Relaxed surfaces of GeSiS4 (I-4)

Miller indices refer to the conventional cell with roughly a = 5.6 Å, c = 8.9 Å. A slab's termination, or an adsorbate's site, needn't be the most stable one. Unless it was free, the lattice is the bulk crystal's, which may come from another functional.

A (110) slab (8 Ge, 32 S and 8 Si atoms), relaxed in r2SCAN:
48
Lattice="7.9471 0 0 0 8.8469 0 0 0 29.7942" pbc="T T F"
S 1.487 0.904 7.398
S 4.639 4.67 7.628
S 7.26 6.944 7.787
Ge 7.221 0.411 8.09
Si 5.529 6.271 8.846
Si 1.958 2.332 8.904
S 0.142 3.476 8.959
S 3.989 7.775 8.969
S 3.91 3.289 9.057
S 2.139 1.372 10.828
S 5.946 5.671 10.85
Ge 3.951 0.067 10.887
Ge 7.876 4.55 10.905
S 1.832 5.71 11.032
S 5.92 1.127 11.107
S 7.802 3.363 12.8
S 3.802 7.795 12.815
Si 5.967 2.277 12.913
Si 1.96 6.729 12.9
S 4.119 3.341 12.971
S 0.129 7.814 12.998
S 2.051 5.629 14.726
S 6.042 1.248 14.78
Ge 7.942 0.083 14.924
Ge 3.979 4.507 14.87
S 5.878 5.671 15.014
S 1.923 1.206 15.068
S 3.845 3.391 16.797
S 7.802 7.765 16.823
Si 2.014 2.305 16.894
Si 5.953 6.701 16.881
S 0.171 3.371 16.98
S 4.119 7.786 16.994
S 6.001 5.55 18.688
S 2.142 1.286 18.762
Ge 4.045 0.127 18.889
S 5.975 1.247 18.944
Ge 0.022 4.49 18.907
S 1.835 5.795 18.966
S 0.063 7.712 20.737
S 7.932 3.352 20.825
S 3.831 7.899 20.835
Si 6.392 1.847 20.949
Si 2.015 6.756 20.89
Ge 4.7 4.834 21.704
S 4.661 2.52 22.007
S 7.282 0.247 22.166
S 2.487 5.328 22.396

A (110) slab (4 Ge, 16 S and 4 Si atoms), relaxed in r2SCAN with the first 9 atoms held:
24
Lattice="5.9461 0 0 -0.6354 5.9121 0 0 0 29.6502" pbc="T T F"
S 3.406 2.088 12.839
Si 2.973 0 12.91
S 0.308 5.258 12.982
S 3.183 5.248 14.753
Ge 0 0 14.897
S 0.433 2.186 15.041
S 0.116 5.044 16.812
Si -0.318 2.956 16.884
S 3.599 2.302 16.955
Ge -0.123 5.824 6.842
S 0.404 2.199 7.083
Si -0.274 2.999 8.939
S 3.637 2.316 8.999
S -0.083 5.136 8.974
S 0.559 2.272 10.759
Ge 2.674 2.953 10.915
S 3.078 5.145 11.064
S 0.526 2.323 18.737
Ge 2.657 2.98 18.868
S 3.161 5.151 19.011
Si 2.774 0.049 20.675
S 3.349 2.08 20.788
S 0.252 5.278 21.26
S 1.994 5.091 22.564

A (001) slab (8 Ge, 32 S and 8 Si atoms), relaxed in r2SCAN:
48
Lattice="7.9471 0 0 0 7.9471 0 0 0 31.5939" pbc="T T F"
S 2.031 0.421 7.748
Ge 0.406 6.625 7.725
S 2.946 3.897 7.947
S 6.155 7.532 7.875
S 5.043 4.022 8.035
Si 2.29 2.076 9.023
Si 5.537 5.903 9.05
S 0.289 2.261 9.812
S 7.48 5.864 10.107
S 3.839 6.093 10.29
S 3.921 1.959 10.383
Ge 0.029 3.941 11.24
Ge 3.914 0.032 11.434
S 6.072 3.776 12.407
S 1.889 4.161 12.443
S 5.856 0.089 12.547
S 1.978 7.851 12.555
Si 5.964 1.966 13.546
Si 1.919 5.982 13.57
S 4.1 2.079 14.586
S 3.781 5.895 14.615
S 7.779 1.915 14.657
S 0.095 6.018 14.669
Ge 3.946 3.978 15.746
Ge 7.904 7.945 15.796
S 2.026 3.839 16.881
S 5.87 4.103 16.877
S 5.99 7.788 16.931
S 1.859 0.16 16.952
Si 1.973 2.024 17.992
Si 5.904 5.926 17.976
S 3.85 1.915 18.992
S 4.034 5.984 18.991
S 0.164 2.134 19.131
S 7.725 5.898 19.102
Ge 3.905 7.922 20.108
Ge 7.946 4.036 20.302
S 1.979 7.928 21.159
S 5.792 7.847 21.253
S 6.024 3.54 21.435
S 1.679 4.295 21.729
Si 5.983 1.597 22.493
Si 1.862 6.297 22.518
S 7.863 1.101 23.509
S 0.041 6.951 23.593
S 4.354 2.217 23.668
Ge 5.263 4.414 23.817
S 3.518 6.038 23.793

A (112) slab (10 Ge, 40 S and 10 Si atoms), relaxed in r2SCAN with the first 24 atoms held:
60
Lattice="5.9461 0 0 0 15.8942 0 0 0 28.6801" pbc="T T F"
S 2.54 2.058 12.764
S 2.54 10.005 12.764
S 5.514 7.803 12.862
S 5.514 15.75 12.862
S 5.418 4.118 12.968
S 2.347 5.889 12.978
S 5.418 12.065 12.968
S 2.347 13.836 12.978
Ge 3.291 3.974 13.632
Si 0.318 5.96 13.632
Ge 3.291 11.921 13.632
Si 0.318 13.907 13.632
S 5.83 6.032 15.72
S 5.83 13.979 15.72
S 2.858 3.83 15.818
S 2.858 11.777 15.818
S 2.763 0.144 15.924
S 5.638 1.915 15.934
S 2.763 8.091 15.924
S 5.638 9.862 15.934
Ge 0.635 0 16.588
Si 3.608 1.987 16.588
Ge 0.635 7.947 16.588
Si 3.608 9.934 16.588
S 5.42 15.66 6.512
S 4.974 4.059 7.003
S 5.255 12.069 7.208
S 2.263 14.135 7.159
S 1.913 5.958 7.321
Ge 2.585 3.575 7.456
Si 0.137 14.092 7.51
Si 0.075 5.456 8.025
Ge 3.527 12.812 8.357
S 5.034 6.213 9.702
S 5.409 13.93 9.664
S 2.283 3.841 9.804
S 2.241 11.704 9.78
S 2.069 0.172 10.031
S 4.926 1.9 9.968
S 2.199 8.123 10.002
S 5.089 9.889 10.044
Ge 5.877 0.035 10.668
Si 2.902 2.039 10.661
Ge 0.09 7.974 10.699
Si 3.066 9.954 10.702
S 0.136 12.115 18.307
S 3.18 2.239 18.683
S 0.226 4.188 18.713
S 3.195 10.062 18.699
S 0.248 7.839 18.771
S 0.268 15.706 18.782
Ge 4.042 4.256 18.871
S 3.019 13.893 19.082
S 3.055 6.081 19.26
Ge 4.143 11.961 19.395
Si 0.918 13.727 19.395
Si 0.857 6.027 19.779
S 0.032 13.673 21.384
S 4.949 11.874 21.488
S 0.471 6.136 21.698

A (100) slab (10 Ge, 40 S and 10 Si atoms), relaxed in r2SCAN with the first 24 atoms held:
60
Lattice="5.6194 0 0 0 17.6939 0 0 0 27.9486" pbc="T T F"
Ge 2.81 4.423 11.216
Si 0 6.635 11.216
Ge 2.81 13.27 11.216
Si 0 15.482 11.216
S 4.266 5.562 12.468
S 4.266 14.409 12.468
S 1.253 7.708 12.569
S 1.253 16.555 12.569
S 1.557 3.284 12.672
S 1.557 12.131 12.672
S 4.163 1.139 12.773
S 4.163 9.986 12.773
Ge 0 0 14.026
Si 2.81 2.212 14.026
Ge 0 8.847 14.026
Si 2.81 11.059 14.026
S 1.456 1.139 15.278
S 1.456 9.986 15.278
S 4.062 3.284 15.379
S 4.062 12.131 15.379
S 4.367 7.708 15.482
S 4.367 16.555 15.482
S 1.354 5.562 15.583
S 1.354 14.409 15.583
S 1.497 8.83 6.685
S 1.607 10.916 6.684
S 1.527 3.427 6.971
S 4.161 1.228 7.188
S 4.353 10.061 7.404
Si 2.626 2.423 8.243
Si 2.79 10.852 8.526
Ge 0.218 8.958 8.567
Ge 5.306 0.545 8.877
S 3.934 12.358 9.528
S 1.638 0.949 9.62
S 4.007 3.246 9.729
S 4.487 7.579 9.689
S 4.312 16.556 9.87
S 1.368 5.559 9.972
S 1.587 9.955 10.014
S 1.334 14.431 9.965
Ge 2.786 4.407 16.833
Ge 2.853 13.308 16.828
Si 0.042 15.555 16.828
Si 0.009 6.641 16.854
S 4.27 5.521 18.088
S 4.312 14.467 18.094
S 1.378 16.655 18.105
S 1.186 7.717 18.217
S 1.656 3.195 18.434
S 1.572 12.259 18.368
S 4.1 0.996 18.483
S 4.412 10.209 18.46
Ge 0.548 0.828 19.005
Si 2.593 10.645 19.224
Si 3.141 2.407 19.917
Ge 5.38 8.49 19.928
S 1.628 9.855 20.826
S 1.6 1.178 20.874
S 4.245 3.502 21.102

A (100) slab (10 Ge, 40 S and 10 Si atoms), relaxed in r2SCAN:
60
Lattice="8.8469 0 0 0 11.2389 0 0 0 28.0512" pbc="T T F"
S 3.648 8.839 6.731
S 1.373 6.395 7.205
Ge 2.411 10.71 7.164
S 0.839 2.506 7.31
S 8 3.712 7.284
Si 2.358 8.021 8.193
Ge 0.021 5.306 8.6
S 1.108 9.634 8.705
Si 0.937 2.254 9.463
S 7.939 1.046 9.597
S 7.468 6.708 9.625
S 3.344 7.11 9.844
S 2.843 1.33 9.933
S 5.345 4.16 9.915
S 5.624 9.99 9.903
S 1.075 4.216 10.235
Si 6.441 5.57 11.134
Si 6.762 0.111 11.159
Ge 4.208 2.699 11.181
Ge 4.423 8.541 11.167
S 5.529 1.351 12.385
S 5.536 7.033 12.396
S 7.71 10.008 12.518
S 7.461 4.39 12.602
S 3.245 4.017 12.7
S 1.076 7.092 12.746
S 3.214 9.712 12.661
S 1 1.439 12.841
Si 2.106 2.81 14.026
Ge 8.721 5.653 13.955
Si 2.169 8.429 14.026
Ge 8.721 11.206 14.097
S 1 4.18 15.21
S 1.076 9.766 15.306
S 7.461 1.23 15.449
S 3.245 1.602 15.351
S 3.214 7.146 15.39
S 7.71 6.85 15.533
S 5.529 4.269 15.667
S 5.536 9.825 15.656
Si 6.441 0.05 16.917
Ge 4.208 2.92 16.87
Si 6.762 5.508 16.892
Ge 4.423 8.317 16.884
S 1.075 1.404 17.816
S 5.345 1.46 18.136
S 2.843 4.289 18.119
S 5.624 6.868 18.148
S 3.344 9.748 18.207
S 7.468 10.15 18.426
S 7.939 4.574 18.455
Si 0.937 3.366 18.588
S 1.108 7.225 19.346
Ge 0.021 0.313 19.451
Si 2.358 8.837 19.859
S 0.839 3.113 20.741
S 8 1.907 20.768
S 1.373 10.463 20.847
Ge 2.411 6.148 20.887
S 3.648 8.019 21.32
